Relaxed structures: P-6m2 MoP(0001) on P63/mmc Tb(0001)

9 cells of MoP(0001) on 7 of Tb(0001), with [11-20] along [5-4-10]; the film is strained by −0.7% and −0.7% in the plane and +0.5% along its normal. The learned potential PET-MAD placed the film on the substrate, for up to three pairs of terminations. DFT then relaxed up to 6 Å on each side of the interface, with the rest of the substrate held and the rest of the film rigid, and the same atoms of each slab alone.

The interface (36 Mo, 36 P and 35 Tb atoms), relaxed in r2SCAN+rVV10:
107
Lattice="-1.8181 9.4469 0 -7.2722 -6.298 0 0 0 38.4" pbc="T T F"
Tb -7.272 -2.112 6.889
Tb -3.636 -2.112 6.889
Tb -5.454 1.037 6.889
Tb -1.818 1.037 6.889
Tb -7.272 4.186 6.889
Tb -3.636 4.186 6.889
Tb -1.818 7.335 6.889
Tb -7.272 -4.202 9.624
Tb -5.454 -1.053 9.624
Tb -1.818 -1.053 9.624
Tb -7.272 2.096 9.624
Tb -3.636 2.096 9.624
Tb -5.454 5.245 9.624
Tb -1.818 5.245 9.624
Tb -7.272 -2.099 12.482
Tb -3.636 -2.099 12.482
Tb -5.454 1.05 12.482
Tb -1.818 1.05 12.482
Tb -7.272 4.199 12.482
Tb -3.636 4.199 12.482
Tb -1.818 7.348 12.482
Tb -5.452 -1.041 15.238
Tb -3.594 2.082 15.218
Tb -5.491 5.236 15.24
Tb -1.813 5.284 15.23
Tb -7.19 -4.152 15.325
Tb -1.911 -1 15.324
Tb -7.286 2.011 15.309
Tb -3.629 4.183 17.795
Tb -3.996 -2.447 18.322
Tb -7.376 -1.61 18.324
Tb -4.96 0.911 18.291
Tb -1.46 1.379 18.259
Tb -7.145 3.721 18.263
Tb -2.279 7.473 18.255
P -9.082 3.139 20.311
P -4.826 -4.149 20.407
P -5.445 -1.049 20.365
P -8.434 -0.043 20.408
P -3.082 1.024 20.404
P -6.091 2.162 20.396
P -0.643 3.066 20.397
P -4.145 7.341 20.401
P -3.628 4.194 20.465
Mo -6.076 -2.793 21.964
Mo -3.63 -0.736 21.965
Mo -6.639 0.352 21.967
Mo -1.232 1.356 21.953
Mo -4.256 2.438 21.989
Mo -7.279 3.526 21.951
Mo -1.8 4.521 21.99
Mo -4.831 5.606 21.99
Mo -2.374 7.68 21.956
P -9.082 3.142 23.544
P -4.844 -4.187 23.553
P -5.446 -1.058 23.578
P -8.459 -0.016 23.559
P -3.037 1.031 23.553
P -6.068 2.108 23.556
P -0.603 3.119 23.555
P -3.627 4.191 23.553
P -4.212 7.345 23.558
Mo -1.209 1.38 25.149
Mo -7.271 3.496 25.148
Mo -2.408 7.688 25.15
Mo -6.059 -2.814 25.151
Mo -3.626 -0.715 25.151
Mo -6.657 0.343 25.152
Mo -4.241 2.437 25.152
Mo -1.81 4.531 25.153
Mo -4.84 5.589 25.152
P -7.872 -3.16 26.756
P -5.448 -1.061 26.756
P -8.478 -0.011 26.756
P -3.023 1.038 26.756
P -6.054 2.088 26.756
P -9.084 3.138 26.756
P -3.63 4.187 26.756
P -6.66 5.237 26.756
P -4.236 7.336 26.756
Mo -6.053 -2.81 28.34
Mo -3.629 -0.711 28.34
Mo -6.659 0.339 28.34
Mo -1.205 1.389 28.34
Mo -4.235 2.438 28.34
Mo -7.265 3.488 28.34
Mo -1.811 4.538 28.34
Mo -4.841 5.587 28.34
Mo -2.417 7.687 28.34
P -7.869 -3.158 30.012
P -5.445 -1.058 30.012
P -8.475 -0.009 30.012
P -3.021 1.041 30.012
P -6.051 2.091 30.012
P -9.081 3.14 30.012
P -3.627 4.19 30.012
P -6.657 5.24 30.012
P -4.233 7.339 30.012
Mo -6.05 -2.809 31.448
Mo -3.626 -0.709 31.448
Mo -6.656 0.34 31.448
Mo -1.202 1.39 31.448
Mo -4.232 2.44 31.448
Mo -7.262 3.489 31.448
Mo -1.808 4.539 31.448
Mo -4.838 5.589 31.448
Mo -2.414 7.688 31.448

The strained slab of P-6m2 MoP(0001) alone (36 Mo and 36 P atoms), relaxed in r2SCAN+rVV10:
72
Lattice="-1.8181 9.4469 0 -7.2722 -6.298 0 0 0 25.6" pbc="T T F"
P -7.874 -3.163 7.237
P -5.45 -1.064 7.237
P -8.48 -0.014 7.237
P -3.026 1.036 7.237
P -6.056 2.085 7.237
P -9.086 3.135 7.237
P -3.632 4.185 7.237
P -6.662 5.234 7.237
P -4.238 7.334 7.237
Mo -6.053 -2.805 8.837
Mo -3.629 -0.706 8.837
Mo -6.659 0.344 8.837
Mo -1.205 1.393 8.837
Mo -4.235 2.443 8.837
Mo -7.265 3.493 8.837
Mo -1.811 4.542 8.837
Mo -4.841 5.592 8.837
Mo -2.417 7.691 8.837
P -7.871 -3.155 10.466
P -5.447 -1.056 10.466
P -8.477 -0.006 10.466
P -3.023 1.044 10.466
P -6.053 2.093 10.466
P -9.083 3.143 10.466
P -3.629 4.193 10.466
P -6.659 5.242 10.466
P -4.235 7.342 10.466
Mo -6.054 -2.808 12.049
Mo -3.63 -0.709 12.049
Mo -6.66 0.341 12.049
Mo -1.206 1.39 12.049
Mo -4.236 2.44 12.049
Mo -7.266 3.49 12.049
Mo -1.812 4.539 12.049
Mo -4.842 5.589 12.049
Mo -2.418 7.688 12.049
P -7.872 -3.155 13.661
P -5.447 -1.056 13.661
P -8.477 -0.006 13.661
P -3.023 1.044 13.661
P -6.053 2.093 13.661
P -9.084 3.143 13.661
P -3.629 4.193 13.661
P -6.659 5.242 13.661
P -4.235 7.342 13.661
Mo -6.053 -2.805 15.244
Mo -3.629 -0.705 15.244
Mo -6.659 0.344 15.244
Mo -1.204 1.394 15.244
Mo -4.235 2.444 15.244
Mo -7.265 3.493 15.244
Mo -1.811 4.543 15.244
Mo -4.841 5.593 15.244
Mo -2.417 7.692 15.244
P -7.869 -3.152 16.916
P -5.445 -1.053 16.916
P -8.475 -0.003 16.916
P -3.021 1.046 16.916
P -6.051 2.096 16.916
P -9.081 3.146 16.916
P -3.627 4.195 16.916
P -6.657 5.245 16.916
P -4.233 7.344 16.916
Mo -6.05 -2.803 18.353
Mo -3.626 -0.704 18.353
Mo -6.656 0.346 18.353
Mo -1.202 1.395 18.353
Mo -4.232 2.445 18.353
Mo -7.262 3.495 18.353
Mo -1.808 4.544 18.353
Mo -4.838 5.594 18.353
Mo -2.414 7.693 18.353

The interface (36 Mo, 36 P and 35 Tb atoms), relaxed in r2SCAN+rVV10:
107
Lattice="-1.8181 9.4469 0 -7.2722 -6.298 0 0 0 38.4" pbc="T T F"
Tb -7.272 -2.112 6.715
Tb -3.636 -2.112 6.715
Tb -5.454 1.037 6.715
Tb -1.818 1.037 6.715
Tb -7.272 4.186 6.715
Tb -3.636 4.186 6.715
Tb -1.818 7.335 6.715
Tb -7.272 -4.202 9.45
Tb -5.454 -1.053 9.45
Tb -1.818 -1.053 9.45
Tb -7.272 2.096 9.45
Tb -3.636 2.096 9.45
Tb -5.454 5.245 9.45
Tb -1.818 5.245 9.45
Tb -7.272 -2.099 12.309
Tb -3.636 -2.099 12.309
Tb -5.454 1.05 12.309
Tb -1.818 1.05 12.309
Tb -7.272 4.199 12.309
Tb -3.636 4.199 12.309
Tb -1.818 7.348 12.309
Tb -3.631 2.105 15.044
Tb -7.251 -4.205 15.103
Tb -5.458 -1.057 15.116
Tb -1.815 -1.039 15.097
Tb -7.267 2.094 15.104
Tb -1.817 5.243 15.104
Tb -5.453 5.264 15.121
Tb -1.767 0.976 18.034
Tb -5.461 1.062 18.02
Tb -3.568 4.246 18.026
Tb -7.455 -2.244 18.051
Tb -3.606 -1.828 18.056
Tb -6.999 4.069 18.062
Tb -1.781 7.33 18.074
Mo -1.232 -0.753 20.447
Mo -7.214 1.432 20.448
Mo -2.324 5.514 20.448
Mo -6.128 -4.869 20.521
Mo -3.606 -2.98 20.51
Mo -6.503 -1.722 20.52
Mo -4.133 0.274 20.483
Mo -1.769 2.496 20.478
Mo -4.869 3.417 20.481
P -7.25 -3.458 22.007
P -4.722 -1.454 22.004
P -7.816 -0.349 21.959
P -2.347 0.692 21.977
P -5.403 1.671 21.98
P -8.481 2.759 21.96
P -3.024 3.826 21.976
P -6.065 4.802 22.009
P -3.573 6.929 21.951
Mo -6.038 -4.935 23.648
Mo -3.574 -2.859 23.645
Mo -6.607 -1.764 23.647
Mo -1.175 -0.745 23.641
Mo -7.231 1.371 23.642
Mo -1.776 2.428 23.649
Mo -4.811 3.449 23.649
Mo -2.371 5.563 23.64
Mo -4.183 0.312 23.651
P -7.227 -3.526 25.227
P -4.79 -1.442 25.227
P -7.83 -0.382 25.224
P -2.372 0.665 25.227
P -5.41 1.705 25.227
P -8.444 2.763 25.224
P -2.989 3.817 25.227
P -6.022 4.855 25.228
P -3.587 6.956 25.224
Mo -6.014 -4.935 26.831
Mo -3.59 -2.835 26.831
Mo -6.62 -1.786 26.831
Mo -1.166 -0.736 26.831
Mo -4.196 0.314 26.831
Mo -7.226 1.363 26.831
Mo -1.772 2.413 26.831
Mo -4.802 3.463 26.831
Mo -2.378 5.562 26.831
P -7.226 -3.535 28.435
P -4.802 -1.436 28.435
P -7.832 -0.386 28.435
P -2.378 0.663 28.435
P -5.408 1.713 28.435
P -8.438 2.763 28.435
P -2.984 3.812 28.435
P -6.014 4.862 28.435
P -3.59 6.961 28.435
Mo -6.012 -4.936 30.026
Mo -3.588 -2.837 30.026
Mo -6.618 -1.787 30.026
Mo -1.164 -0.737 30.026
Mo -4.194 0.312 30.026
Mo -7.224 1.362 30.026
Mo -1.77 2.412 30.026
Mo -4.8 3.461 30.026
Mo -2.376 5.561 30.026
P -7.224 -3.535 31.63
P -4.8 -1.436 31.63
P -7.83 -0.386 31.63
P -2.376 0.664 31.63
P -5.406 1.713 31.63
P -8.436 2.763 31.63
P -2.982 3.813 31.63
P -6.012 4.862 31.63
P -3.588 6.962 31.63

The strained slab of P-6m2 MoP(0001) alone (36 Mo and 36 P atoms), relaxed in r2SCAN+rVV10:
72
Lattice="-1.8181 9.4469 0 -7.2722 -6.298 0 0 0 25.6" pbc="T T F"
Mo -6.004 -4.946 7.281
Mo -3.58 -2.846 7.281
Mo -6.61 -1.796 7.281
Mo -1.156 -0.747 7.281
Mo -4.186 0.303 7.281
Mo -7.216 1.352 7.281
Mo -1.762 2.402 7.281
Mo -4.792 3.452 7.281
Mo -2.368 5.551 7.281
P -7.217 -3.547 8.684
P -4.793 -1.448 8.684
P -7.823 -0.398 8.685
P -2.368 0.651 8.684
P -5.399 1.701 8.685
P -8.429 2.751 8.685
P -2.974 3.8 8.685
P -6.005 4.85 8.684
P -3.58 6.949 8.685
Mo -6.003 -4.941 10.365
Mo -3.579 -2.842 10.365
Mo -6.609 -1.792 10.365
Mo -1.155 -0.743 10.365
Mo -4.185 0.307 10.365
Mo -7.215 1.357 10.365
Mo -1.76 2.406 10.365
Mo -4.791 3.456 10.365
Mo -2.367 5.555 10.365
P -7.214 -3.541 11.946
P -4.79 -1.441 11.946
P -7.82 -0.392 11.946
P -2.366 0.658 11.946
P -5.396 1.708 11.946
P -8.426 2.757 11.946
P -2.972 3.807 11.946
P -6.002 4.857 11.946
P -3.578 6.956 11.946
Mo -6.001 -4.937 13.556
Mo -3.577 -2.838 13.556
Mo -6.607 -1.788 13.556
Mo -1.153 -0.739 13.556
Mo -4.183 0.311 13.556
Mo -7.213 1.361 13.556
Mo -1.759 2.41 13.556
Mo -4.789 3.46 13.556
Mo -2.365 5.559 13.556
P -7.214 -3.538 15.16
P -4.79 -1.439 15.16
P -7.82 -0.389 15.16
P -2.365 0.66 15.16
P -5.395 1.71 15.16
P -8.426 2.76 15.16
P -2.971 3.809 15.16
P -6.001 4.859 15.16
P -3.578 6.958 15.16
Mo -5.999 -4.939 16.75
Mo -3.575 -2.839 16.75
Mo -6.605 -1.79 16.75
Mo -1.151 -0.74 16.75
Mo -4.181 0.31 16.75
Mo -7.211 1.359 16.75
Mo -1.757 2.409 16.75
Mo -4.787 3.459 16.75
Mo -2.363 5.558 16.75
P -7.211 -3.538 18.355
P -4.787 -1.438 18.355
P -7.817 -0.389 18.355
P -2.363 0.661 18.355
P -5.393 1.711 18.355
P -8.423 2.76 18.355
P -2.969 3.81 18.355
P -5.999 4.86 18.355
P -3.575 6.959 18.355
